Relaxed structures: amorphous Zn52Si28W20 oxide

A learned potential made each cell by melting and quenching, and DFT then relaxed it at 0 K.

A cell of the glass, with its volume free (O64Si10W8Zn20), relaxed in r2SCAN+rVV10:
102
Lattice="10.8464 0 0 0 10.8464 0 0 0 10.8464" pbc="T T T"
O 0.946 3.553 0.028
O 9.823 10.783 0.335
O 6.636 3.706 0.403
Zn 8.213 6.882 0.533
Zn 4.54 3.402 0.626
O 7.208 9.697 0.909
O 2.086 1.406 1.122
Si 7.827 2.835 1.073
Zn 0.684 0.131 1.176
O 4.112 5.182 1.202
W 5.062 6.688 1.202
O 3.397 9.821 1.152
O 7.261 1.364 1.281
O 10.712 5.625 1.329
Si 1.247 2.777 1.397
O 9.514 8.054 1.37
Zn 4.064 0.729 1.599
O 6.763 6.316 1.567
O 2.214 7.386 1.662
W 0.267 7.259 1.859
O 10.716 2.08 2.06
O 0.93 9.35 2.056
Si 2.544 8.929 2.188
O 4.268 2.482 2.397
O 8.509 3.424 2.422
W 7.276 10.575 2.458
O 1.944 3.656 2.574
O 4.668 7.605 2.685
O 5.581 10.779 2.829
Si 9.525 2.34 3.142
O 8.59 0.998 3.423
Si 3.148 2.952 3.478
O 7.847 9.285 3.531
O 0.305 7.105 3.625
O 2.906 9.181 3.761
O 2.276 1.822 4.357
O 3.721 4.097 4.489
O 10.097 2.663 4.596
Zn 4.868 7.912 4.598
Zn 1.782 7.657 4.801
Zn 2.285 10.751 4.839
O 4.863 1.494 4.862
O 6.769 7.022 5.027
O 3.401 6.707 5.242
Zn 0.997 3.011 5.383
Zn 7.623 8.886 5.359
O 5.614 9.639 5.353
Zn 8.747 1.34 5.517
Si 3.151 5.132 5.615
O 1.037 9.262 5.581
O 1.531 4.893 5.658
O 9.218 10.347 5.807
O 9.245 5.16 5.854
O 6.565 4.325 5.965
O 9.343 7.797 6.035
W 5.201 0.403 6.13
W 7.58 5.777 6.096
O 6.942 1.051 6.482
O 3.447 10.689 6.473
W 10.324 9.177 6.6
Zn 0.014 5.44 6.811
O 0.562 0.324 7.024
O 3.877 4.75 7.043
O 9.429 2.164 7.184
Zn 5.337 3.487 7.242
O 0.801 7.296 7.214
O 7.367 9.111 7.307
O 1.156 2.831 7.433
Si 0.035 1.696 7.718
O 7.413 6.401 7.743
O 4.844 1.65 7.844
O 5.056 7.539 7.787
Zn 2.128 10.412 7.859
Zn 7.68 1.983 8.026
O 10.22 9.229 8.407
O 6.854 3.6 8.615
Zn 4.382 5.916 8.556
W 6.481 8.314 8.572
O 0.352 5.316 8.77
O 2.371 8.688 8.84
W 1.34 7.161 8.975
Zn 1.811 3.842 9.08
O 5.592 9.822 9.161
O 2.993 0.398 9.341
O 10.75 1.444 9.318
Si 4.046 1.612 9.315
O 8.118 0.655 9.364
O 2.677 6.072 9.442
O 3.574 3.152 9.619
O 7.808 8.058 9.844
Si 6.984 4.624 9.865
O 5.767 5.663 9.865
Zn 3.763 9.449 10.093
Si 9.424 1.151 10.184
O 8.434 5.264 10.228
Zn 9.534 9.027 10.274
Zn 6.552 0.172 10.421
Zn 10.258 4.67 10.436
O 0.34 7.633 10.406
O 5 1.346 10.64
O 4.787 7.838 10.681
O 9.032 2.638 10.803

A cell of the glass, with its volume free (O64Si10W8Zn20), relaxed in r2SCAN+rVV10:
102
Lattice="11.1103 0 0 0 11.1103 0 0 0 11.1103" pbc="T T T"
O 3.108 6.013 0.233
Si 6.044 9.068 0.159
O 2.323 9.453 0.458
Zn 3.45 11.053 0.527
O 9.883 0.193 0.768
W 3.669 4.474 0.934
O 5.165 10.205 0.916
O 2.382 3.173 1.179
O 6.945 8.237 1.165
O 0.152 5.295 1.369
O 1.94 0.635 1.701
O 7.451 0.863 1.702
Zn 10.663 3.397 1.752
Si 8.89 0.311 2.053
O 1.513 7.759 2.296
Si 2.149 2.049 2.413
O 8.88 3.598 2.394
Zn 1.688 9.806 2.4
Zn 6.228 10.83 2.451
O 4.236 4.692 2.603
O 6.813 5.516 2.655
W 0.399 6.43 2.719
Zn 6.646 7.462 2.832
O 10.099 7.757 2.766
O 8.727 9.96 2.795
O 4.497 7.574 2.974
O 0.778 2.647 3.105
O 9.671 1.223 3.161
O 6.148 2.847 3.309
W 7.451 4.03 3.335
O 3.42 1.982 3.424
Si 9.944 9.178 3.541
O 3.336 10.051 3.464
O 0.124 10.146 3.57
O 1.783 5.635 3.74
Zn 3.606 6.143 3.832
Si 4.424 8.934 3.846
O 5.931 9.566 3.81
O 10.467 5.667 4.137
Zn 4.395 3.334 4.427
W 10.846 1.237 4.622
O 7.351 7.307 4.726
Zn 3.278 0.469 4.751
Zn 0.726 4.296 4.838
O 1.423 0.875 5.011
O 7.724 4.369 5.138
Zn 9.229 6.757 5.138
O 9.502 8.787 5.092
O 10.436 2.88 5.318
O 4.579 5.266 5.36
O 4.118 8.459 5.4
Zn 7.321 9.177 5.392
O 2.429 3.547 5.596
O 7.217 11.097 5.637
Zn 6.592 5.925 5.771
O 9.983 0.327 5.85
O 5.282 2.39 5.909
O 4.566 10.941 6.092
Zn 9.089 3.744 6.552
Si 4.654 9.406 6.644
Zn 10.423 9.715 6.567
W 6.245 1.089 6.664
O 9.421 5.735 6.791
O 0.651 4.552 6.985
Si 4.244 5.559 6.957
O 0.47 7.167 7
O 1.178 9.597 6.987
O 6.127 8.919 7.095
O 3.005 6.576 7.203
O 7.769 2.079 7.266
W 2.22 3.376 7.421
O 2.406 1.63 7.516
O 5.676 6.084 7.498
Si 10.839 5.81 7.597
W 1.956 8.145 7.68
O 3.853 4.194 7.796
O 3.618 9.066 7.85
O 9.124 9.462 7.966
O 5.766 0.647 8.299
O 9.424 3.431 8.483
Zn 5.963 7.615 8.637
Si 8.316 2.308 8.85
O 1.495 3.427 9.156
O 10.831 5.855 9.178
O 7.878 7.302 9.262
O 1.617 8.102 9.398
O 9.163 1.019 9.453
Zn 2.087 1.497 9.598
W 8.621 8.867 9.552
O 7.112 2.682 9.798
Zn 10.804 4.083 9.788
O 0.556 0.38 9.995
Zn 5.445 1.958 9.989
O 7.182 9.806 10.241
O 5.064 8.182 10.28
O 3.765 1.295 10.374
Si 10.322 1.099 10.598
O 10.075 8.778 10.57
Zn 0.707 9.601 10.584
Zn 3.232 7.889 11.03
O 10.589 2.633 11.084
O 4.956 3.827 11.088

A cell of the glass, with its volume free (O64Si10W8Zn20), relaxed in r2SCAN+rVV10:
102
Lattice="11.0266 0 0 0 11.0266 0 0 0 11.0266" pbc="T T T"
O 8.234 1.187 0.055
Si 7.808 5.208 0.141
O 3.926 8.237 0.238
O 9.03 8.264 0.209
O 1.022 5.677 0.387
O 9.347 5.4 0.519
O 6.45 9.098 0.49
Zn 10.553 6.982 0.563
O 3.532 1.279 0.673
O 3.792 5.201 0.749
O 7.023 6.554 0.671
O 7.124 3.914 0.782
Zn 5.171 3.911 0.861
Zn 10.756 4.129 0.878
Si 7.631 8.021 0.984
O 10.666 1.41 1.1
Zn 7.536 2.197 1.568
Si 3.711 8.429 1.842
O 1.605 10.922 1.818
Si 3.144 0.341 1.908
O 4.126 10.043 1.993
O 2.156 8.358 2.244
Zn 6.188 10.016 2.4
O 6.446 0.95 2.547
O 7.758 8.487 2.509
W 10.905 0.426 2.62
O 10.622 6.848 2.61
O 0.189 4.087 2.716
O 5.121 3.948 2.825
O 4.7 7.577 2.756
O 2.281 5.745 3.015
O 8.42 3.193 3.053
Zn 4.232 5.606 3.112
O 10.969 9.524 3.125
O 9.198 0.328 3.154
O 3.416 1.088 3.357
Zn 5.089 2.164 3.36
Zn 9.402 8.25 3.458
W 0.588 5.595 3.587
Si 1.368 8.815 3.592
O 0.693 1.242 3.959
Zn 7.522 0.303 4.164
O 6.057 9.828 4.316
O 2.183 9.981 4.427
W 7.729 3.598 4.623
O 1.164 7.567 4.571
Zn 5.481 8.029 4.702
O 7.346 5.343 4.779
O 6.349 2.468 4.916
O 10.255 5.419 4.918
W 2.555 0.684 5.14
O 4.526 6.372 5.151
O 1.681 5.019 5.301
O 8.839 8.278 5.252
O 2.633 2.513 5.352
Zn 2.689 6.76 5.568
Zn 8.788 6.497 5.694
O 8.951 2.993 5.813
O 4.057 0.283 5.914
O 7.745 0.248 6.091
Zn 5.871 10.578 6.188
Si 2.214 3.824 6.266
Zn 10.364 4.276 6.487
Zn 5.134 5.033 6.473
Zn 8.735 9.668 6.514
O 1.44 0.437 6.647
O 5.669 8.727 6.724
Zn 7.594 1.972 7.132
O 0.885 3.267 7.067
O 3.466 4.34 7.103
O 1.987 7.637 7.194
O 6.724 3.889 7.269
O 8.97 5.418 7.34
O 10.491 9.797 7.444
O 6.551 6.399 7.493
Si 6.468 7.996 7.899
O 6 1.023 7.978
Si 7.519 5.125 7.974
O 7.938 8.66 8.15
O 0.473 5.533 8.24
W 0.708 10.807 8.257
O 8.996 1.693 8.505
W 1.342 6.983 8.696
O 3.345 1.471 8.758
Zn 0.692 3.627 8.939
O 1.9 9.758 8.903
O 0.737 1.38 9.31
O 5.599 7.986 9.269
W 4.941 1.148 9.401
Zn 9.363 8.882 9.433
O 7.569 5.115 9.565
O 2.759 6.327 9.634
O 0.082 7.869 9.653
O 10.253 10.65 9.774
O 4.895 10.433 10.045
W 9.695 1.425 10.112
O 2.177 3.768 10.181
O 10.297 3.191 10.266
O 5.439 2.529 10.364
Zn 2.253 1.887 10.475
Si 5.177 8.9 10.493
Si 2.485 5.214 10.887
